Relaxed structures: Sr2MgSb2

A uniaxial stress strained Sr2MgSb2 along [001]. Positive strain is tensile. Indices refer to the conventional cell of the ordered crystal (Cmc21). The atoms and the rest of the lattice relaxed, so that the only stress is the imposed one.

Sr2MgSb2 (Cmc21), relaxed in AM05 (VASP):
{"group": "Cmc2_1", "cell": {"a": 4.759, "b": 17.746, "c": 7.931}, "sites": [["Mg", "4a", 0, 0.4055, 0.8444], ["Sb", "4a", 0, 0.1718, 0.2559], ["Sb", "4a", 0, 0.4356, 0.2115], ["Sr", "4a", 0, 0.0286, 0.0004], ["Sr", "4a", 0, 0.2027, 0.67]]}

Sr2MgSb2 (Cmc21), relaxed in r2SCAN+SOC (our DFT code):
{"group": "Cmc2_1", "cell": {"a": 4.771, "b": 17.888, "c": 8.035}, "sites": [["Mg", "4a", 0, 0.4055, 0.6542], ["Sb", "4a", 0, 0.1711, 0.2412], ["Sb", "4a", 0, 0.4368, 0.2913], ["Sr", "4a", 0, 0.0304, 0.5006], ["Sr", "4a", 0, 0.2028, 0.8306]]}

Sr2MgSb2 (Cmc21), -0.8% uniaxial strain along [001], relaxed in HSE06 (our DFT code):
{"group": "Cmc2_1", "cell": {"a": 4.777, "b": 17.894, "c": 7.968}, "sites": [["Mg", "4a", 0, 0.4055, 0.8447], ["Sb", "4a", 0, 0.1709, 0.2573], ["Sb", "4a", 0, 0.4365, 0.2095], ["Sr", "4a", 0, 0.0292, 0.9993], ["Sr", "4a", 0, 0.2028, 0.6714]]}

Sr2MgSb2 (Cmc21), -0.8% uniaxial strain along [001], relaxed in PBEsol (our DFT code):
{"group": "Cmc2_1", "cell": {"a": 4.753, "b": 17.737, "c": 7.804}, "sites": [["Mg", "4a", 0, 0.4047, 0.6577], ["Sb", "4a", 0, 0.1723, 0.2473], ["Sb", "4a", 0, 0.4355, 0.2877], ["Sr", "4a", 0, 0.0277, 0.5], ["Sr", "4a", 0, 0.2023, 0.8252]]}

Sr2MgSb2 (Cmc21), -0.8% uniaxial strain along [001], relaxed in r2SCAN (our DFT code):
{"group": "Cmc2_1", "cell": {"a": 4.78, "b": 17.931, "c": 7.971}, "sites": [["Mg", "4a", 0, 0.4052, 0.6552], ["Sb", "4a", 0, 0.171, 0.2429], ["Sb", "4a", 0, 0.4367, 0.2907], ["Sr", "4a", 0, 0.0295, 0.5009], ["Sr", "4a", 0, 0.2026, 0.828]]}

Sr2MgSb2 (Cmc21), -0.8% uniaxial strain along [001], relaxed in AM05 (VASP):
{"group": "Cmc2_1", "cell": {"a": 4.768, "b": 17.785, "c": 7.867}, "sites": [["Mg", "4a", 0, 0.4052, 0.8431], ["Sb", "4a", 0, 0.1718, 0.2541], ["Sb", "4a", 0, 0.4354, 0.2121], ["Sr", "4a", 0, 0.0277, 0.0002], ["Sr", "4a", 0, 0.2025, 0.6727]]}

Sr2MgSb2 (Cmc21), -0.8% uniaxial strain along [001], relaxed in r2SCAN+SOC (our DFT code):
{"group": "Cmc2_1", "cell": {"a": 4.779, "b": 17.93, "c": 7.971}, "sites": [["Mg", "4a", 0, 0.4052, 0.6552], ["Sb", "4a", 0, 0.1711, 0.2429], ["Sb", "4a", 0, 0.4367, 0.2908], ["Sr", "4a", 0, 0.0295, 0.5008], ["Sr", "4a", 0, 0.2026, 0.8281]]}

Sr2MgSb2 (Cmc21), -1.6% uniaxial strain along [001], relaxed in HSE06 (our DFT code):
{"group": "Cmc2_1", "cell": {"a": 4.785, "b": 17.936, "c": 7.903}, "sites": [["Mg", "4a", 0, 0.4052, 0.8435], ["Sb", "4a", 0, 0.1709, 0.2554], ["Sb", "4a", 0, 0.4364, 0.2101], ["Sr", "4a", 0, 0.0284, 0.9991], ["Sr", "4a", 0, 0.2026, 0.6741]]}

Sr2MgSb2 (Cmc21), -1.6% uniaxial strain along [001], relaxed in PBEsol (our DFT code):
{"group": "Cmc2_1", "cell": {"a": 4.762, "b": 17.776, "c": 7.741}, "sites": [["Mg", "4a", 0, 0.4043, 0.841], ["Sb", "4a", 0, 0.1723, 0.2508], ["Sb", "4a", 0, 0.4353, 0.213], ["Sr", "4a", 0, 0.0268, 0.9998], ["Sr", "4a", 0, 0.202, 0.6776]]}

Sr2MgSb2 (Cmc21), -1.6% uniaxial strain along [001], relaxed in r2SCAN (our DFT code):
{"group": "Cmc2_1", "cell": {"a": 4.788, "b": 17.975, "c": 7.907}, "sites": [["Mg", "4a", 0, 0.4049, 0.6563], ["Sb", "4a", 0, 0.171, 0.2448], ["Sb", "4a", 0, 0.4365, 0.2902], ["Sr", "4a", 0, 0.0286, 0.5011], ["Sr", "4a", 0, 0.2024, 0.8253]]}

Sr2MgSb2 (Cmc21), -1.6% uniaxial strain along [001], relaxed in AM05 (VASP):
{"group": "Cmc2_1", "cell": {"a": 4.776, "b": 17.825, "c": 7.804}, "sites": [["Mg", "4a", 0, 0.4049, 0.8418], ["Sb", "4a", 0, 0.1718, 0.2521], ["Sb", "4a", 0, 0.4353, 0.2128], ["Sr", "4a", 0, 0.0268, 0.0001], ["Sr", "4a", 0, 0.2023, 0.6754]]}

Sr2MgSb2 (Cmc21), -1.6% uniaxial strain along [001], relaxed in r2SCAN+SOC (our DFT code):
{"group": "Cmc2_1", "cell": {"a": 4.787, "b": 17.973, "c": 7.907}, "sites": [["Mg", "4a", 0, 0.4049, 0.8437], ["Sb", "4a", 0, 0.1711, 0.2552], ["Sb", "4a", 0, 0.4365, 0.2098], ["Sr", "4a", 0, 0.0287, 0.9989], ["Sr", "4a", 0, 0.2024, 0.6746]]}

Sr2MgSb2 (Cmc21), -2.4% uniaxial strain along [001], relaxed in HSE06 (our DFT code):
{"group": "Cmc2_1", "cell": {"a": 4.794, "b": 17.979, "c": 7.839}, "sites": [["Mg", "4a", 0, 0.4048, 0.8423], ["Sb", "4a", 0, 0.1709, 0.2535], ["Sb", "4a", 0, 0.4362, 0.2106], ["Sr", "4a", 0, 0.0275, 0.9989], ["Sr", "4a", 0, 0.2024, 0.677]]}

Sr2MgSb2 (Cmc21), -2.4% uniaxial strain along [001], relaxed in PBEsol (our DFT code):
{"group": "Cmc2_1", "cell": {"a": 4.77, "b": 17.817, "c": 7.678}, "sites": [["Mg", "4a", 0, 0.404, 0.6606], ["Sb", "4a", 0, 0.1723, 0.2514], ["Sb", "4a", 0, 0.4352, 0.2864], ["Sr", "4a", 0, 0.0258, 0.5003], ["Sr", "4a", 0, 0.2017, 0.819]]}

Sr2MgSb2 (Cmc21), -2.4% uniaxial strain along [001], relaxed in r2SCAN (our DFT code):
{"group": "Cmc2_1", "cell": {"a": 4.796, "b": 18.017, "c": 7.843}, "sites": [["Mg", "4a", 0, 0.4046, 0.8424], ["Sb", "4a", 0, 0.171, 0.2533], ["Sb", "4a", 0, 0.4364, 0.2103], ["Sr", "4a", 0, 0.0277, 0.9986], ["Sr", "4a", 0, 0.2021, 0.6775]]}

Sr2MgSb2 (Cmc21), -2.4% uniaxial strain along [001], relaxed in AM05 (VASP):
{"group": "Cmc2_1", "cell": {"a": 4.785, "b": 17.864, "c": 7.741}, "sites": [["Mg", "4a", 0, 0.4045, 0.8403], ["Sb", "4a", 0, 0.1718, 0.25], ["Sb", "4a", 0, 0.4352, 0.2134], ["Sr", "4a", 0, 0.0258, 0.9999], ["Sr", "4a", 0, 0.202, 0.6785]]}

Sr2MgSb2 (Cmc21), -2.4% uniaxial strain along [001], relaxed in r2SCAN+SOC (our DFT code):
{"group": "Cmc2_1", "cell": {"a": 4.795, "b": 18.017, "c": 7.843}, "sites": [["Mg", "4a", 0, 0.4045, 0.8425], ["Sb", "4a", 0, 0.1711, 0.2533], ["Sb", "4a", 0, 0.4364, 0.2103], ["Sr", "4a", 0, 0.0278, 0.9987], ["Sr", "4a", 0, 0.2021, 0.6775]]}

Sr2MgSb2 (Cmc21), -2.4% uniaxial strain along [001], other dimensions held, relaxed in HSE06 (our DFT code):
{"group": "Cmc2_1", "cell": {"a": 4.769, "b": 17.852, "c": 7.839}, "sites": [["Mg", "4a", 0, 0.4049, 0.8426], ["Sb", "4a", 0, 0.1712, 0.254], ["Sb", "4a", 0, 0.436, 0.2108], ["Sr", "4a", 0, 0.0278, 0.9989], ["Sr", "4a", 0, 0.2025, 0.676]]}

Sr2MgSb2 (Cmc21), -2.4% uniaxial strain along [001], other dimensions held, relaxed in PBEsol (our DFT code):
{"group": "Cmc2_1", "cell": {"a": 4.744, "b": 17.697, "c": 7.678}, "sites": [["Mg", "4a", 0, 0.4041, 0.8399], ["Sb", "4a", 0, 0.1726, 0.2491], ["Sb", "4a", 0, 0.435, 0.2137], ["Sr", "4a", 0, 0.0262, 0.9997], ["Sr", "4a", 0, 0.2019, 0.6798]]}

Sr2MgSb2 (Cmc21), -2.4% uniaxial strain along [001], other dimensions held, relaxed in r2SCAN (our DFT code):
{"group": "Cmc2_1", "cell": {"a": 4.772, "b": 17.888, "c": 7.843}, "sites": [["Mg", "4a", 0, 0.4047, 0.8427], ["Sb", "4a", 0, 0.1713, 0.2539], ["Sb", "4a", 0, 0.4362, 0.2105], ["Sr", "4a", 0, 0.028, 0.9986], ["Sr", "4a", 0, 0.2023, 0.6765]]}

Sr2MgSb2 (Cmc21), -2.4% uniaxial strain along [001], other dimensions held, relaxed in AM05 (VASP):
{"group": "Cmc2_1", "cell": {"a": 4.759, "b": 17.745, "c": 7.741}, "sites": [["Mg", "4a", 0, 0.4046, 0.6592], ["Sb", "4a", 0, 0.1721, 0.2495], ["Sb", "4a", 0, 0.4349, 0.2864], ["Sr", "4a", 0, 0.0262, 0.5001], ["Sr", "4a", 0, 0.2021, 0.8226]]}

Sr2MgSb2 (Cmc21), -2.4% uniaxial strain along [001], other dimensions held, relaxed in r2SCAN+SOC (our DFT code):
{"group": "Cmc2_1", "cell": {"a": 4.771, "b": 17.888, "c": 7.843}, "sites": [["Mg", "4a", 0, 0.4046, 0.8428], ["Sb", "4a", 0, 0.1713, 0.2538], ["Sb", "4a", 0, 0.4362, 0.2104], ["Sr", "4a", 0, 0.0281, 0.9987], ["Sr", "4a", 0, 0.2023, 0.6765]]}
